Relaxed crystal structures

Pd3AuSb6Te2 (R-3), relaxed in r2SCAN:
{"group": "R-3", "cell": {"a": 9.352, "c": 11.415}, "sites": [["Pd", "9d", 0.5, 0, 0.5], ["Au", "3b", 0, 0, 0.5], ["Sb", "18f", 0.0004, 0.2543, 0.627], ["Te", "6c", 0, 0, 0.1323]]}

Pd2Au3 (Cmcm), relaxed in r2SCAN:
{"group": "Cmcm", "cell": {"a": 4.046, "b": 20.169, "c": 4.025}, "sites": [["Pd", "4c", 0, 0.9502, 0.25], ["Pd", "4c", 0, 0.3511, 0.25], ["Au", "4c", 0, 0.1481, 0.25], ["Au", "4c", 0, 0.5493, 0.25], ["Au", "4c", 0, 0.7499, 0.25]]}

Pd4Au5 (C2/m), relaxed in r2SCAN:
{"group": "C2/m", "cell": {"a": 9.025, "b": 4.022, "c": 8.538, "beta": 108.63}, "sites": [["Au", "2a", 0, 0, 0], ["Au", "4i", 0.3362, 0, 0.1147], ["Pd", "4i", 0.668, 0, 0.2229], ["Pd", "4i", 0.0014, 0, 0.334], ["Au", "4i", 0.3339, 0, 0.4454]]}

Pd2Au3 (C2/m), relaxed in r2SCAN:
{"group": "C2/m", "cell": {"a": 9.038, "b": 4.048, "c": 6.38, "beta": 135.23}, "sites": [["Au", "2a", 0, 0, 0], ["Au", "4i", 0.4041, 0, 0.2047], ["Pd", "4i", 0.7997, 0, 0.3988]]}

Pd2Au3 (C2/m), relaxed in PBEsol:
{"group": "C2/m", "cell": {"a": 8.945, "b": 3.999, "c": 6.324, "beta": 135.15}, "sites": [["Au", "2a", 0, 0, 0], ["Au", "4i", 0.4036, 0, 0.2043], ["Pd", "4i", 0.8, 0, 0.3997]]}

Pd3Au4 (C2/m), relaxed in r2SCAN:
{"group": "C2/m", "cell": {"a": 9.006, "b": 4.003, "c": 6.41, "beta": 97.83}, "sites": [["Pd", "2a", 0, 0, 0], ["Au", "4i", 0.7129, 0, 0.1461], ["Au", "4i", 0.4284, 0, 0.2885], ["Pd", "4i", 0.1428, 0, 0.429]]}

Pd6AuSb (Fm-3m), relaxed in r2SCAN:
{"group": "Fm-3m", "cell": {"a": 7.972}, "sites": [["Sb", "4a", 0, 0, 0], ["Au", "4b", 0.5, 0.5, 0.5], ["Pd", "24d", 0, 0.25, 0.25]]}

Pd5Au7 (Immm), relaxed in r2SCAN:
{"group": "Immm", "cell": {"a": 8.109, "b": 4.012, "c": 12.085}, "sites": [["Pd", "2a", 0, 0, 0], ["Pd", "4f", 0.2512, 0.5, 0], ["Pd", "4i", 0, 0, 0.3327], ["Au", "2b", 0, 0.5, 0.5], ["Au", "4j", 0.5, 0, 0.3365], ["Au", "8m", 0.2508, 0, 0.1645]]}

Pd5Au7 (Imm2), relaxed in r2SCAN:
{"group": "Imm2", "cell": {"a": 4.023, "b": 12.083, "c": 8.084}, "sites": [["Au", "2a", 0, 0, 0], ["Au", "2a", 0, 0, 0.4986], ["Pd", "2b", 0, 0.5, 0.7504], ["Au", "2b", 0, 0.5, 0.2463], ["Pd", "4d", 0, 0.3333, -0.0003], ["Au", "4d", 0, 0.3309, 0.5006], ["Au", "4d", 0, 0.1681, 0.2514], ["Pd", "4d", 0, 0.1663, 0.7498]]}

Pd5Au7 (P2/m), relaxed in r2SCAN:
{"group": "P2/m", "cell": {"a": 6.394, "b": 4.019, "c": 8.087, "beta": 108.87}, "sites": [["Pd", "1a", 0, 0, 0], ["Au", "2n", 0.3366, 0.5, 0.0835], ["Pd", "2m", 0.6661, 0, 0.1664], ["Au", "2n", -0.0047, 0.5, 0.2481], ["Au", "2m", 0.3376, 0, 0.3335], ["Pd", "2n", 0.6674, 0.5, 0.4175], ["Au", "1c", 0, 0, 0.5]]}

Pd2Au3 (C2/c), relaxed in r2SCAN:
{"group": "C2/c", "cell": {"a": 4.946, "b": 14.265, "c": 4.938, "beta": 109.47}, "sites": [["Pd", "4e", 0, 0.95, 0.25], ["Pd", "4e", 0, 0.3498, 0.25], ["Au", "4e", 0, 0.1477, 0.25], ["Au", "4e", 0, 0.5484, 0.25], ["Au", "4e", 0, 0.7513, 0.25]]}

Pd5Au7 (C2/m), relaxed in r2SCAN:
{"group": "C2/m", "cell": {"a": 8.938, "b": 4.056, "c": 11.383, "beta": 107.64}, "sites": [["Pd", "2a", 0, 0, 0], ["Pd", "4i", 0.3334, 0, 0.5836], ["Pd", "4i", 0.6689, 0, 0.167], ["Au", "4i", -0.0026, 0, 0.7519], ["Au", "4i", 0.3325, 0, 0.3344], ["Au", "4i", 0.6655, 0, 0.9183], ["Au", "2c", 0, 0, 0.5]]}

Pd4Au4Sb (I4/mmm), relaxed in PBEsol:
{"group": "I4/mmm", "cell": {"a": 8.634, "c": 3.923}, "sites": [["Sb", "2a", 0, 0, 0], ["Pd", "8h", 0.3355, 0.3355, 0], ["Au", "8i", 0.3336, 0, 0]]}

Pd5Au7 (Cmmm), relaxed in r2SCAN:
{"group": "Cmmm", "cell": {"a": 4.001, "b": 12.153, "c": 8.082}, "sites": [["Pd", "2a", 0, 0, 0], ["Pd", "8n", 0, 0.1671, 0.2492], ["Au", "2d", 0, 0, 0.5], ["Au", "4l", 0, 0.5, 0.2459], ["Au", "4i", 0, 0.3327, 0], ["Au", "4j", 0, 0.3317, 0.5]]}

Pd5Au6Sb (P4/mmm), relaxed in r2SCAN:
{"group": "P4/mmm", "cell": {"a": 4.089, "c": 11.93}, "sites": [["Sb", "1a", 0, 0, 0], ["Pd", "1c", 0.5, 0.5, 0], ["Pd", "4i", 0, 0.5, 0.1585], ["Au", "2g", 0, 0, 0.3255], ["Au", "2h", 0.5, 0.5, 0.324], ["Au", "2e", 0, 0.5, 0.5]]}
